Relaxed crystal structures

Mn3Ga (I4/mmm), relaxed in PBE:
{"group": "I4/mmm", "cell": {"a": 3.778, "c": 7.088}, "sites": [["Ga", "2a", 0, 0, 0], ["Mn", "2b", 0, 0, 0.5], ["Mn", "4d", 0, 0.5, 0.25]]}

Mn4CuGa3 (I4/mmm), relaxed in r2SCAN:
{"group": "I4/mmm", "cell": {"a": 5.571, "c": 7.314}, "sites": [["Cu", "2a", 0, 0, 0], ["Ga", "2b", 0, 0, 0.5], ["Ga", "4c", 0, 0.5, 0], ["Mn", "8f", 0.25, 0.25, 0.25]]}

Mn5NiGa3 (C2/m), relaxed in r2SCAN:
{"group": "C2/m", "cell": {"a": 15.242, "b": 3.878, "c": 8.589, "beta": 100.72}, "sites": [["Mn", "2a", 0, 0, 0], ["Ga", "4i", 0.1147, 0, 0.4575], ["Ga", "4i", 0.2182, 0, 0.8726], ["Ni", "4i", 0.3339, 0, 0.3334], ["Ga", "4i", 0.4456, 0, 0.7861], ["Mn", "2d", 0, 0.5, 0.5], ["Mn", "4i", 0.054, 0, 0.721], ["Mn", "4i", 0.1704, 0, 0.1686], ["Mn", "4i", 0.2796, 0, 0.6069], ["Mn", "4i", 0.3845, 0, 0.0598]]}

Mn11Cu2Ga7 (P4/mmm), relaxed in r2SCAN:
{"group": "P4/mmm", "cell": {"a": 3.942, "c": 18.194}, "sites": [["Mn", "1a", 0, 0, 0], ["Ga", "1c", 0.5, 0.5, 0], ["Mn", "4i", 0, 0.5, 0.1022], ["Ga", "2g", 0, 0, 0.2012], ["Cu", "2h", 0.5, 0.5, 0.2], ["Mn", "4i", 0, 0.5, 0.2996], ["Ga", "2g", 0, 0, 0.4009], ["Ga", "2h", 0.5, 0.5, 0.3998], ["Mn", "2e", 0, 0.5, 0.5]]}

Mn5PtGa3 (C2/m), relaxed in r2SCAN:
{"group": "C2/m", "cell": {"a": 15.526, "b": 3.917, "c": 8.766, "beta": 100.5}, "sites": [["Mn", "2a", 0, 0, 0], ["Ga", "4i", 0.1133, 0, 0.4493], ["Ga", "4i", 0.219, 0, 0.8799], ["Pt", "4i", 0.335, 0, 0.3342], ["Ga", "4i", 0.4467, 0, 0.7895], ["Mn", "2d", 0, 0.5, 0.5], ["Mn", "4i", 0.0519, 0, 0.7233], ["Mn", "4i", 0.1666, 0, 0.1641], ["Mn", "4i", 0.2799, 0, 0.6098], ["Mn", "4i", 0.3855, 0, 0.0529]]}

Mn5PdGa3 (P-1), relaxed in r2SCAN:
{"group": "P-1", "cell": {"a": 4.649, "b": 5.468, "c": 10.629, "alpha": 83.96, "beta": 88.24, "gamma": 103.86}, "sites": [["Mn", "1a", 0, 0, 0], ["Ga", "2i", 0.4371, 0.3137, 0.1126], ["Ga", "2i", 0.8946, 0.6786, 0.2197], ["Pd", "2i", 0.3351, -0.0006, 0.3312], ["Ga", "2i", 0.7651, 0.3164, 0.4497], ["Mn", "1c", 0, 0.5, 0], ["Mn", "2i", 0.4426, 0.8209, 0.1086], ["Mn", "2i", 0.8887, 0.1736, 0.2211], ["Mn", "2i", 0.3315, 0.4963, 0.3318], ["Mn", "2i", 0.7802, 0.8283, 0.4406]]}

Mn5NiGa3 (C2/m), relaxed in PBE:
{"group": "C2/m", "cell": {"a": 14.963, "b": 3.762, "c": 8.405, "beta": 100.66}, "sites": [["Mn", "2a", 0, 0, 0], ["Ga", "4i", 0.1156, 0, 0.4607], ["Ga", "4i", 0.2184, 0, 0.875], ["Ni", "4i", 0.3344, 0, 0.3327], ["Ga", "4i", 0.4459, 0, 0.7845], ["Mn", "2d", 0, 0.5, 0.5], ["Mn", "4i", 0.052, 0, 0.7251], ["Mn", "4i", 0.1665, 0, 0.1658], ["Mn", "4i", 0.2804, 0, 0.6108], ["Mn", "4i", 0.3886, 0, 0.0566]]}
